Relaxed structures from a DFT study of Al at the Σ7 (111) twist grain boundary in fcc Cu

They can include metastable forms and reference structures, such as a clean host or a free molecule. Learned potentials proposed many of the starting structures, and made any amorphous part.

A periodic cell (AlCu272), relaxed in r2SCAN with the first 42 atoms held:
273
Lattice="10.0342 5.7932 0 -10.0342 5.7932 0 0.9193 1.8469 27.0566" pbc="T T T"
Cu -2.649 2.04 0.041
Cu -4.966 2.892 0.038
Cu 1.723 2.892 0.038
Cu -0.711 3.716 0.015
Cu 5.978 3.716 0.015
Cu -7.898 6.226 0.034
Cu -1.209 6.226 0.034
Cu 5.481 6.226 0.034
Cu -5.994 7.833 0.041
Cu 0.696 7.833 0.041
Cu -1.621 8.685 0.038
Cu 2.634 9.509 0.015
Cu -0.296 1.278 0.087
Cu -3.052 4.601 0.088
Cu 3.637 4.601 0.088
Cu -5.489 5.315 0.107
Cu 1.201 5.315 0.107
Cu 7.89 5.315 0.107
Cu -3.64 7.071 0.087
Cu 3.049 7.071 0.087
Cu 0.293 10.394 0.088
Cu 1.228 2.668 24.914
Cu -2.705 5.989 24.91
Cu 3.984 5.988 24.91
Cu -4.551 7.746 24.891
Cu 2.138 7.746 24.891
Cu 8.828 7.746 24.891
Cu -2.117 8.461 24.914
Cu 4.572 8.461 24.914
Cu 0.64 11.782 24.91
Cu 3.565 3.552 24.982
Cu -0.69 4.374 24.962
Cu -5.063 5.232 24.956
Cu 1.626 5.232 24.956
Cu -6.964 6.836 24.963
Cu -0.274 6.836 24.963
Cu 6.415 6.836 24.963
Cu 0.22 9.345 24.982
Cu 6.91 9.345 24.982
Cu -4.034 10.167 24.962
Cu 2.655 10.167 24.962
Cu -1.718 11.024 24.956
Cu 2.633 1.784 2.119
Cu 0.251 2.629 2.111
Cu -2.137 3.433 2.109
Cu 4.552 3.432 2.108
Cu -4.52 4.263 2.134
Cu 2.169 4.263 2.134
Cu -6.939 5.095 2.115
Cu -0.249 5.095 2.115
Cu 6.44 5.095 2.115
Cu -9.315 5.94 2.13
Cu -2.625 5.94 2.13
Cu 4.064 5.94 2.13
Cu -5.021 6.748 2.132
Cu 1.669 6.747 2.133
Cu 8.358 6.748 2.134
Cu -0.711 7.577 2.12
Cu 5.978 7.577 2.12
Cu -3.093 8.423 2.111
Cu 3.596 8.422 2.111
Cu 1.207 9.226 2.108
Cu -1.175 10.056 2.134
Cu 1.2 1.51 4.183
Cu -1.186 2.334 4.182
Cu -3.573 3.157 4.184
Cu 3.116 3.157 4.183
Cu -5.967 3.991 4.182
Cu 0.722 3.991 4.183
Cu -1.669 4.815 4.18
Cu 5.02 4.814 4.179
Cu -4.054 5.644 4.189
Cu 2.634 5.643 4.189
Cu 9.324 5.644 4.191
Cu -6.448 6.468 4.183
Cu 0.242 6.469 4.185
Cu 6.931 6.469 4.185
Cu -2.144 7.305 4.182
Cu 4.545 7.304 4.183
Cu -4.53 8.128 4.179
Cu 2.159 8.127 4.18
Cu -0.228 8.951 4.185
Cu -2.622 9.785 4.183
Cu 1.675 10.608 4.179
Cu -0.234 1.227 6.248
Cu 1.677 2.88 6.245
Cu -0.713 3.709 6.246
Cu -3.101 4.534 6.246
Cu 3.588 4.533 6.245
Cu -5.489 5.363 6.246
Cu 1.199 5.363 6.247
Cu 7.89 5.364 6.25
Cu -7.88 6.19 6.242
Cu -1.19 6.192 6.244
Cu 5.499 6.19 6.243
Cu -3.577 7.021 6.244
Cu 3.111 7.019 6.244
Cu -5.967 7.844 6.244
Cu 0.723 7.845 6.248
Cu 7.412 7.845 6.249
Cu -1.667 8.674 6.247
Cu 5.022 8.673 6.245
Cu -4.058 9.503 6.244
Cu 2.632 9.502 6.244
Cu 0.244 10.328 6.247
Cu 0.239 2.603 8.31
Cu -2.149 3.426 8.314
Cu 4.539 3.426 8.309
Cu -4.536 4.25 8.307
Cu 2.152 4.251 8.307
Cu -6.922 5.084 8.304
Cu -0.233 5.086 8.308
Cu 6.457 5.085 8.308
Cu -2.624 5.911 8.301
Cu 4.064 5.909 8.302
Cu -5.009 6.739 8.306
Cu 1.678 6.739 8.311
Cu 8.369 6.739 8.315
Cu -7.403 7.563 8.306
Cu -0.712 7.564 8.311
Cu 5.976 7.562 8.309
Cu -3.106 8.398 8.308
Cu 3.582 8.393 8.305
Cu 1.196 9.221 8.313
Cu -1.19 10.044 8.311
Cu 0.721 11.704 8.304
Cu 1.188 1.498 10.36
Cu -1.196 2.327 10.388
Cu -3.588 3.131 10.381
Cu 3.099 3.136 10.375
Cu 0.717 3.979 10.373
Cu -1.661 4.807 10.361
Cu 5.027 4.804 10.358
Cu -4.053 5.615 10.357
Cu 2.631 5.616 10.362
Cu -6.429 6.46 10.368
Cu 0.256 6.46 10.379
Cu 6.948 6.46 10.378
Cu -2.16 7.293 10.36
Cu 4.529 7.287 10.357
Cu -4.542 8.122 10.38
Cu 2.145 8.118 10.382
Cu -0.242 8.928 10.386
Cu -2.623 9.773 10.374
Cu 4.063 9.764 10.364
Cu 1.687 10.6 10.362
Cu -0.708 11.408 10.366
Cu -3.039 4.478 12.407
Cu 3.643 4.492 12.406
Cu -5.467 5.314 12.435
Cu -7.867 6.234 12.387
Cu -1.195 6.238 12.389
Cu 5.502 6.235 12.384
Cu 9.762 6.948 12.408
Cu -3.631 6.955 12.407
Cu 3.063 6.952 12.407
Cu -4.031 9.521 12.448
Cu 2.657 9.5 12.445
Cu 0.309 10.276 12.414
Cu 1.623 2.872 12.452
Cu -0.688 3.719 12.454
Cu 1.214 5.332 12.462
Cu 7.912 5.334 12.461
Cu 0.716 7.838 12.479
Cu 7.413 7.838 12.479
Cu -5.975 7.855 12.461
Cu -1.718 8.665 12.459
Cu 4.975 8.654 12.451
Cu 0.262 1.649 14.645
Cu 2.623 2.409 14.599
Cu -1.74 3.253 14.589
Cu 0.689 4.08 14.572
Cu -3.642 4.951 14.638
Cu 3.031 4.962 14.636
Al -5.505 6.581 14.569
Cu 1.188 6.581 14.591
Cu 7.875 6.583 14.59
Cu -3.055 7.442 14.645
Cu 3.614 7.431 14.645
Cu -0.704 8.194 14.6
Cu 5.978 8.189 14.596
Cu 1.605 9.044 14.588
Cu -5.086 9.063 14.584
Cu -2.653 9.875 14.569
Cu 4.033 9.861 14.563
Cu -0.32 10.753 14.635
Cu -1.222 5.68 14.669
Cu 5.463 5.686 14.666
Cu 2.092 11.467 14.669
Cu -0.266 3 16.67
Cu 2.121 3.809 16.67
Cu -2.181 4.63 16.696
Cu 4.502 4.639 16.694
Cu -6.466 5.46 16.681
Cu 0.234 5.465 16.678
Cu 6.919 5.467 16.673
Cu -4.074 6.307 16.69
Cu 2.608 6.311 16.688
Cu 9.296 6.307 16.684
Cu -8.38 7.12 16.694
Cu -1.681 7.117 16.697
Cu 5.002 7.123 16.692
Cu 0.694 7.944 16.68
Cu 7.386 7.948 16.676
Cu -5.996 7.954 16.683
Cu -3.613 8.796 16.67
Cu 3.072 8.79 16.67
Cu -1.227 9.594 16.665
Cu 5.465 9.594 16.667
Cu 1.151 10.419 16.697
Cu 1.172 2.713 18.742
Cu -3.132 3.535 18.748
Cu -0.736 4.367 18.746
Cu 5.95 4.369 18.744
Cu -5.036 5.195 18.745
Cu 1.656 5.196 18.746
Cu 6.43 6.848 18.745
Cu -4.562 7.681 18.745
Cu 2.127 7.681 18.745
Cu 8.818 7.681 18.741
Cu -2.177 8.504 18.741
Cu 4.513 8.508 18.742
Cu 0.209 9.326 18.749
Cu 2.603 10.16 18.748
Cu -1.691 10.986 18.74
Cu 3.558 3.539 18.751
Cu -2.648 6.019 18.755
Cu 4.04 6.024 18.752
Cu -6.948 6.848 18.751
Cu -0.258 6.845 18.751
Cu 0.695 11.814 18.75
Cu -1.696 3.262 20.812
Cu 0.699 4.096 20.81
Cu -3.605 4.917 20.816
Cu 3.086 4.92 20.817
Cu -1.217 5.741 20.815
Cu 5.472 5.743 20.812
Cu -5.52 6.577 20.813
Cu 1.169 6.577 20.811
Cu 7.859 6.577 20.807
Cu -3.13 7.402 20.806
Cu 3.56 7.403 20.806
Cu 10.25 7.403 20.804
Cu -7.433 8.231 20.815
Cu -0.745 8.229 20.814
Cu 5.945 8.23 20.813
Cu -5.04 9.055 20.812
Cu 1.647 9.055 20.813
Cu -2.647 9.888 20.807
Cu 4.042 9.889 20.81
Cu -0.26 10.712 20.814
Cu 2.127 11.536 20.813
Cu -0.247 2.998 22.862
Cu 2.135 3.829 22.889
Cu -2.165 4.631 22.886
Cu 4.526 4.631 22.886
Cu 0.217 5.477 22.878
Cu 6.907 5.477 22.876
Cu -4.092 6.306 22.865
Cu 2.598 6.307 22.864
Cu -8.386 7.115 22.868
Cu -1.697 7.114 22.868
Cu 4.993 7.115 22.868
Cu -6.009 7.959 22.883
Cu 0.68 7.959 22.882
Cu 7.369 7.959 22.881
Cu -3.591 8.792 22.862
Cu 3.098 8.792 22.862
Cu -1.21 9.621 22.888
Cu 5.48 9.621 22.889
Cu 1.18 10.425 22.886
Cu 3.561 11.27 22.878
Cu -0.747 12.1 22.863

A periodic cell (AlCu272), relaxed in r2SCAN with the first 42 atoms held:
273
Lattice="10.0342 5.7932 0 -10.0342 5.7932 0 0.9193 1.8469 27.0566" pbc="T T T"
Cu -2.649 2.04 0.041
Cu -4.966 2.892 0.038
Cu 1.723 2.892 0.038
Cu -0.711 3.716 0.015
Cu 5.978 3.716 0.015
Cu -7.898 6.226 0.034
Cu -1.209 6.226 0.034
Cu 5.481 6.226 0.034
Cu -5.994 7.833 0.041
Cu 0.696 7.833 0.041
Cu -1.621 8.685 0.038
Cu 2.634 9.509 0.015
Cu -0.296 1.278 0.087
Cu -3.052 4.601 0.088
Cu 3.637 4.601 0.088
Cu -5.489 5.315 0.107
Cu 1.201 5.315 0.107
Cu 7.89 5.315 0.107
Cu -3.64 7.071 0.087
Cu 3.049 7.071 0.087
Cu 0.293 10.394 0.088
Cu 1.228 2.668 24.914
Cu -2.705 5.989 24.91
Cu 3.984 5.988 24.91
Cu -4.551 7.746 24.891
Cu 2.138 7.746 24.891
Cu 8.828 7.746 24.891
Cu -2.117 8.461 24.914
Cu 4.572 8.461 24.914
Cu 0.64 11.782 24.91
Cu 3.565 3.552 24.982
Cu -0.69 4.374 24.962
Cu -5.063 5.232 24.956
Cu 1.626 5.232 24.956
Cu -6.964 6.836 24.963
Cu -0.274 6.836 24.963
Cu 6.415 6.836 24.963
Cu 0.22 9.345 24.982
Cu 6.91 9.345 24.982
Cu -4.034 10.167 24.962
Cu 2.655 10.167 24.962
Cu -1.718 11.024 24.956
Cu 2.636 1.786 2.119
Cu 0.254 2.631 2.111
Cu -2.135 3.434 2.108
Cu 4.555 3.434 2.109
Cu -4.518 4.265 2.134
Cu 2.172 4.265 2.134
Cu -6.936 5.097 2.115
Cu -0.246 5.097 2.115
Cu 6.443 5.096 2.116
Cu -9.312 5.942 2.129
Cu -2.622 5.942 2.13
Cu 4.068 5.941 2.13
Cu -5.018 6.75 2.133
Cu 1.672 6.749 2.133
Cu 8.361 6.749 2.134
Cu -0.708 7.579 2.12
Cu 5.981 7.579 2.12
Cu -3.091 8.424 2.112
Cu 3.599 8.424 2.111
Cu 1.21 9.227 2.108
Cu -1.173 10.058 2.135
Cu 1.206 1.514 4.182
Cu -1.18 2.338 4.18
Cu -3.567 3.162 4.184
Cu 3.122 3.161 4.184
Cu -5.961 3.995 4.181
Cu 0.728 3.995 4.182
Cu -1.664 4.819 4.179
Cu 5.026 4.818 4.181
Cu -4.05 5.648 4.19
Cu 2.64 5.647 4.19
Cu 9.329 5.647 4.19
Cu -6.442 6.473 4.185
Cu 0.248 6.472 4.185
Cu 6.937 6.472 4.186
Cu -2.139 7.308 4.184
Cu 4.551 7.307 4.183
Cu -4.525 8.131 4.182
Cu 2.165 8.131 4.179
Cu -0.223 8.954 4.185
Cu -2.617 9.788 4.184
Cu 1.68 10.612 4.179
Cu -0.226 1.232 6.244
Cu -2.614 2.057 6.247
Cu 1.685 2.885 6.245
Cu -0.705 3.715 6.243
Cu -3.093 4.541 6.245
Cu 3.596 4.539 6.247
Cu -5.482 5.369 6.248
Cu 1.209 5.368 6.247
Cu 7.898 5.368 6.25
Cu -7.872 6.196 6.243
Cu -1.181 6.197 6.244
Cu 5.507 6.196 6.245
Cu -3.57 7.027 6.247
Cu 3.12 7.026 6.245
Cu -5.959 7.85 6.249
Cu 0.732 7.85 6.247
Cu -1.659 8.679 6.249
Cu 5.03 8.68 6.245
Cu -4.05 9.508 6.247
Cu 2.64 9.508 6.241
Cu 0.251 10.332 6.246
Cu 0.248 2.612 8.305
Cu -2.138 3.437 8.309
Cu 4.55 3.433 8.315
Cu -4.523 4.26 8.307
Cu 2.164 4.254 8.309
Cu -6.912 5.092 8.306
Cu -0.221 5.093 8.307
Cu 6.467 5.094 8.311
Cu -2.612 5.92 8.303
Cu 4.075 5.917 8.304
Cu -4.999 6.747 8.313
Cu 1.69 6.744 8.31
Cu 8.378 6.749 8.312
Cu -7.392 7.569 8.31
Cu -0.699 7.571 8.311
Cu 5.987 7.573 8.309
Cu -3.095 8.405 8.312
Cu 3.594 8.405 8.306
Cu 1.207 9.228 8.311
Cu -1.18 10.051 8.312
Cu 0.728 11.712 8.3
Cu 1.193 1.512 10.355
Cu -1.188 2.342 10.382
Cu -3.569 3.145 10.38
Cu 3.114 3.139 10.386
Cu 0.73 3.986 10.373
Cu -1.646 4.818 10.361
Cu 5.041 4.814 10.364
Cu -4.038 5.625 10.363
Cu 2.644 5.615 10.361
Cu -6.417 6.471 10.378
Cu 0.271 6.466 10.38
Cu 6.961 6.472 10.378
Cu -2.144 7.303 10.36
Cu 4.547 7.297 10.357
Cu -4.529 8.13 10.387
Cu 2.159 8.121 10.38
Cu -0.232 8.935 10.385
Cu -2.614 9.783 10.378
Cu 4.082 9.781 10.37
Cu 1.692 10.614 10.359
Cu -0.702 11.421 10.362
Cu -3.025 4.497 12.414
Cu 3.666 4.491 12.414
Cu -1.177 6.248 12.388
Cu 5.526 6.243 12.388
Cu -7.87 6.272 12.387
Cu 3.089 6.94 12.401
Cu -3.607 6.968 12.402
Cu 9.763 6.97 12.4
Cu 0.304 10.298 12.414
Cu 1.639 2.892 12.455
Cu -0.68 3.731 12.454
Cu -5.447 5.346 12.468
Cu 1.229 5.339 12.464
Cu 7.919 5.339 12.464
Cu 0.727 7.844 12.49
Cu -5.955 7.853 12.483
Cu 7.425 7.85 12.479
Cu -1.706 8.676 12.459
Cu 5.003 8.671 12.453
Cu -4.022 9.519 12.457
Al 2.666 9.52 12.478
Cu 0.262 1.632 14.646
Cu 2.625 2.385 14.597
Cu -1.748 3.245 14.588
Cu 0.682 4.068 14.572
Cu -3.665 4.951 14.639
Cu 3.014 4.954 14.633
Cu -5.509 6.583 14.597
Cu 1.162 6.57 14.602
Cu 7.863 6.577 14.591
Cu -3.091 7.431 14.649
Cu 3.591 7.437 14.648
Cu -0.732 8.177 14.607
Cu 5.971 8.177 14.605
Cu -5.095 9.048 14.59
Cu 1.576 9.039 14.62
Cu -2.666 9.868 14.571
Cu 4.041 9.868 14.587
Cu -0.333 10.745 14.642
Cu -1.245 5.668 14.662
Cu 5.437 5.677 14.663
Cu 2.106 11.459 14.661
Cu -0.277 2.991 16.669
Cu 2.112 3.797 16.664
Cu -2.195 4.622 16.694
Cu 4.492 4.628 16.692
Cu -6.469 5.459 16.677
Cu 0.218 5.454 16.677
Cu 6.909 5.459 16.671
Cu -4.092 6.298 16.688
Cu 2.597 6.302 16.687
Cu 9.289 6.302 16.688
Cu -8.384 7.111 16.691
Cu -1.7 7.107 16.694
Cu 4.991 7.114 16.693
Cu -6.003 7.943 16.678
Cu 0.681 7.935 16.691
Cu 7.378 7.939 16.68
Cu -3.623 8.787 16.67
Cu 3.065 8.789 16.682
Cu -1.233 9.588 16.668
Cu 5.46 9.588 16.673
Cu 1.148 10.421 16.701
Cu 1.163 2.708 18.74
Cu -3.138 3.528 18.75
Cu 3.55 3.53 18.746
Cu -0.746 4.361 18.746
Cu 5.944 4.363 18.743
Cu -5.043 5.187 18.744
Cu 1.647 5.189 18.742
Cu -6.955 6.842 18.747
Cu 6.423 6.841 18.747
Cu -4.568 7.675 18.743
Cu 2.121 7.675 18.748
Cu 8.811 7.676 18.744
Cu -2.182 8.499 18.741
Cu 4.508 8.5 18.746
Cu -1.698 10.982 18.741
Cu -2.658 6.013 18.752
Cu 4.032 6.016 18.751
Cu -0.268 6.838 18.751
Cu 0.205 9.323 18.751
Cu 2.599 10.157 18.751
Cu 0.688 11.811 18.753
Cu -1.701 3.258 20.813
Cu 0.693 4.093 20.808
Cu -3.61 4.914 20.815
Cu 3.08 4.915 20.814
Cu -1.223 5.738 20.814
Cu 5.467 5.739 20.811
Cu -5.525 6.573 20.809
Cu 1.163 6.573 20.81
Cu 7.854 6.573 20.808
Cu -3.134 7.399 20.805
Cu 3.555 7.398 20.807
Cu 10.245 7.4 20.805
Cu -7.438 8.227 20.813
Cu -0.749 8.226 20.814
Cu 5.941 8.226 20.815
Cu -5.046 9.052 20.81
Cu 1.643 9.052 20.815
Cu -2.652 9.885 20.807
Cu 4.038 9.885 20.811
Cu -0.265 10.708 20.815
Cu 2.122 11.533 20.815
Cu -0.249 2.997 22.862
Cu 2.133 3.826 22.887
Cu -2.167 4.629 22.886
Cu 4.522 4.63 22.885
Cu 0.214 5.475 22.877
Cu 6.904 5.475 22.876
Cu -4.094 6.304 22.864
Cu 2.595 6.304 22.864
Cu -8.388 7.114 22.868
Cu -1.699 7.113 22.868
Cu 4.99 7.112 22.868
Cu -6.012 7.957 22.881
Cu 0.677 7.957 22.883
Cu 7.367 7.957 22.882
Cu -3.594 8.79 22.861
Cu 3.096 8.789 22.863
Cu -1.212 9.62 22.888
Cu 5.478 9.619 22.889
Cu 1.178 10.423 22.887
Cu 3.559 11.268 22.877
Cu -0.749 12.098 22.863

A periodic cell (AlCu272), relaxed in r2SCAN with the first 42 atoms held:
273
Lattice="10.0342 5.7932 0 -10.0342 5.7932 0 0.9193 1.8469 27.0566" pbc="T T T"
Cu -2.649 2.04 0.041
Cu -4.966 2.892 0.038
Cu 1.723 2.892 0.038
Cu -0.711 3.716 0.015
Cu 5.978 3.716 0.015
Cu -7.898 6.226 0.034
Cu -1.209 6.226 0.034
Cu 5.481 6.226 0.034
Cu -5.994 7.833 0.041
Cu 0.696 7.833 0.041
Cu -1.621 8.685 0.038
Cu 2.634 9.509 0.015
Cu -0.296 1.278 0.087
Cu -3.052 4.601 0.088
Cu 3.637 4.601 0.088
Cu -5.489 5.315 0.107
Cu 1.201 5.315 0.107
Cu 7.89 5.315 0.107
Cu -3.64 7.071 0.087
Cu 3.049 7.071 0.087
Cu 0.293 10.394 0.088
Cu 1.228 2.668 24.914
Cu -2.705 5.989 24.91
Cu 3.984 5.988 24.91
Cu -4.551 7.746 24.891
Cu 2.138 7.746 24.891
Cu 8.828 7.746 24.891
Cu -2.117 8.461 24.914
Cu 4.572 8.461 24.914
Cu 0.64 11.782 24.91
Cu 3.565 3.552 24.982
Cu -0.69 4.374 24.962
Cu -5.063 5.232 24.956
Cu 1.626 5.232 24.956
Cu -6.964 6.836 24.963
Cu -0.274 6.836 24.963
Cu 6.415 6.836 24.963
Cu 0.22 9.345 24.982
Cu 6.91 9.345 24.982
Cu -4.034 10.167 24.962
Cu 2.655 10.167 24.962
Cu -1.718 11.024 24.956
Cu 2.636 1.786 2.12
Cu 0.254 2.631 2.111
Cu -2.135 3.434 2.108
Cu 4.555 3.435 2.109
Cu -4.518 4.265 2.134
Cu 2.172 4.265 2.134
Cu -6.936 5.097 2.115
Cu -0.246 5.096 2.115
Cu 6.443 5.096 2.116
Cu -9.312 5.942 2.13
Cu -2.622 5.942 2.13
Cu 4.068 5.942 2.13
Cu -5.018 6.75 2.133
Cu 1.672 6.749 2.133
Cu 8.361 6.75 2.133
Cu -0.708 7.579 2.119
Cu 5.981 7.579 2.12
Cu -3.09 8.424 2.111
Cu 3.599 8.425 2.111
Cu 1.21 9.228 2.108
Cu -1.173 10.058 2.134
Cu 1.206 1.514 4.183
Cu -1.181 2.337 4.18
Cu -3.567 3.161 4.184
Cu 3.122 3.161 4.185
Cu -5.961 3.995 4.181
Cu 0.728 3.995 4.182
Cu -1.663 4.818 4.179
Cu 5.025 4.818 4.181
Cu -4.049 5.648 4.189
Cu 2.64 5.647 4.19
Cu 9.329 5.648 4.189
Cu -6.442 6.473 4.185
Cu 0.247 6.472 4.184
Cu 6.937 6.472 4.186
Cu -2.138 7.308 4.183
Cu 4.551 7.308 4.183
Cu -4.525 8.131 4.181
Cu 2.165 8.131 4.179
Cu -0.223 8.954 4.183
Cu -2.617 9.788 4.183
Cu 1.68 10.612 4.179
Cu -0.227 1.232 6.245
Cu 1.685 2.886 6.246
Cu -0.705 3.714 6.244
Cu -3.092 4.54 6.245
Cu 3.596 4.539 6.248
Cu -5.481 5.369 6.247
Cu 1.208 5.368 6.248
Cu 7.897 5.368 6.25
Cu -7.872 6.197 6.243
Cu -1.182 6.196 6.243
Cu 5.506 6.196 6.245
Cu -3.57 7.026 6.246
Cu 3.119 7.025 6.244
Cu 0.731 7.85 6.245
Cu -5.959 7.85 6.248
Cu 7.42 7.85 6.248
Cu -1.659 8.679 6.247
Cu 5.03 8.68 6.245
Cu -4.05 9.508 6.246
Cu 2.64 9.508 6.241
Cu 0.25 10.333 6.244
Cu 0.248 2.61 8.308
Cu -2.137 3.434 8.311
Cu 4.55 3.434 8.314
Cu -4.522 4.259 8.306
Cu 2.164 4.257 8.311
Cu -6.911 5.093 8.304
Cu -0.222 5.091 8.307
Cu 6.467 5.093 8.309
Cu -2.612 5.918 8.302
Cu 4.075 5.917 8.304
Cu -4.999 6.747 8.312
Cu 1.69 6.746 8.309
Cu 8.378 6.747 8.313
Cu -7.392 7.571 8.311
Cu -0.701 7.57 8.308
Cu 5.987 7.571 8.31
Cu -3.096 8.404 8.309
Cu 3.594 8.404 8.304
Cu 1.205 9.228 8.305
Cu -1.181 10.051 8.31
Cu 0.729 11.711 8.301
Cu 1.198 1.505 10.358
Cu -1.184 2.336 10.385
Cu -3.57 3.143 10.38
Cu 3.115 3.142 10.386
Cu 0.732 3.984 10.374
Cu -1.646 4.814 10.361
Cu 5.041 4.817 10.363
Cu -4.038 5.625 10.362
Cu 2.646 5.624 10.363
Cu -6.417 6.468 10.376
Cu 0.272 6.465 10.373
Cu 6.96 6.469 10.38
Cu -2.142 7.301 10.358
Cu 4.543 7.302 10.359
Cu -4.53 8.13 10.386
Cu 2.159 8.131 10.374
Cu -0.229 8.935 10.379
Cu -2.614 9.781 10.375
Cu 4.084 9.782 10.362
Cu 1.696 10.61 10.352
Cu -0.699 11.416 10.363
Cu -3.023 4.497 12.414
Cu 3.663 4.502 12.412
Cu -1.171 6.245 12.387
Cu -7.858 6.25 12.383
Cu 5.517 6.253 12.391
Cu -3.608 6.966 12.402
Cu 3.078 6.97 12.402
Cu 9.769 6.959 12.405
Cu 4.997 8.679 12.446
Cu 2.68 9.529 12.424
Cu 0.319 10.288 12.408
Cu 1.641 2.878 12.454
Cu -0.677 3.724 12.455
Cu -5.45 5.344 12.457
Cu 1.235 5.331 12.459
Cu 7.922 5.336 12.465
Cu 0.728 7.842 12.467
Cu 7.424 7.85 12.479
Cu -5.959 7.853 12.48
Cu -1.71 8.673 12.451
Cu -4.026 9.522 12.454
Cu 2.623 2.391 14.599
Cu -1.752 3.248 14.588
Cu 0.681 4.066 14.571
Cu 3.018 4.942 14.636
Cu -3.67 4.952 14.636
Cu -5.517 6.577 14.588
Cu 1.165 6.559 14.592
Cu 7.853 6.579 14.592
Cu -3.097 7.427 14.649
Cu -0.738 8.168 14.597
Cu 5.967 8.181 14.598
Cu -5.095 9.04 14.587
Al 1.595 9.041 14.57
Cu -2.666 9.862 14.569
Cu 4.033 9.865 14.562
Cu -0.34 10.758 14.633
Cu 0.251 1.642 14.65
Cu -1.248 5.665 14.662
Cu 5.447 5.664 14.662
Cu 3.615 7.413 14.651
Cu 2.1 11.486 14.665
Cu -0.282 2.996 16.673
Cu 2.109 3.799 16.667
Cu -2.201 4.623 16.695
Cu 4.494 4.624 16.692
Cu -6.468 5.46 16.674
Cu 0.214 5.454 16.678
Cu 6.913 5.457 16.672
Cu -4.095 6.298 16.686
Cu 2.599 6.296 16.689
Cu 9.287 6.306 16.689
Cu -8.388 7.119 16.696
Cu -1.703 7.106 16.695
Cu 5 7.108 16.696
Cu -6.005 7.942 16.676
Cu 0.681 7.934 16.684
Cu 7.377 7.94 16.679
Cu -3.624 8.785 16.669
Cu 3.073 8.783 16.678
Cu -1.235 9.588 16.666
Cu 5.458 9.587 16.666
Cu 1.147 10.426 16.697
Cu 1.161 2.71 18.744
Cu -3.14 3.528 18.749
Cu 3.548 3.53 18.746
Cu -0.749 4.363 18.748
Cu 5.944 4.363 18.743
Cu -5.045 5.186 18.742
Cu 1.644 5.19 18.744
Cu -6.957 6.842 18.747
Cu 6.426 6.84 18.748
Cu -4.57 7.675 18.741
Cu 2.12 7.676 18.747
Cu 8.81 7.677 18.746
Cu -2.182 8.5 18.741
Cu 4.51 8.498 18.745
Cu 0.206 9.323 18.75
Cu 2.598 10.156 18.747
Cu -1.695 10.981 18.742
Cu -2.661 6.014 18.752
Cu 4.032 6.016 18.751
Cu -0.27 6.84 18.751
Cu 0.687 11.812 18.755
Cu -1.702 3.259 20.814
Cu 0.692 4.093 20.809
Cu -3.61 4.913 20.815
Cu 3.079 4.914 20.814
Cu -1.225 5.739 20.814
Cu 5.467 5.738 20.812
Cu -5.526 6.573 20.807
Cu 1.163 6.574 20.811
Cu 7.854 6.573 20.809
Cu -3.135 7.399 20.804
Cu 3.555 7.398 20.807
Cu 10.245 7.4 20.807
Cu -7.439 8.227 20.814
Cu -0.749 8.227 20.815
Cu 5.941 8.225 20.815
Cu -5.047 9.052 20.81
Cu 1.643 9.052 20.816
Cu -2.652 9.885 20.807
Cu 4.037 9.884 20.809
Cu -0.264 10.708 20.816
Cu 2.122 11.532 20.814
Cu -0.249 2.997 22.863
Cu 2.133 3.826 22.888
Cu -2.167 4.63 22.886
Cu 4.522 4.629 22.885
Cu 0.213 5.475 22.877
Cu 6.904 5.475 22.877
Cu -4.094 6.304 22.863
Cu 2.595 6.304 22.864
Cu -8.389 7.113 22.868
Cu -1.7 7.114 22.868
Cu 4.99 7.112 22.868
Cu -6.012 7.957 22.881
Cu 0.677 7.957 22.883
Cu 7.367 7.957 22.882
Cu -3.594 8.79 22.861
Cu 3.096 8.789 22.863
Cu -1.212 9.62 22.889
Cu 5.477 9.619 22.888
Cu 1.178 10.423 22.888
Cu 3.559 11.268 22.877
Cu -0.749 12.098 22.864
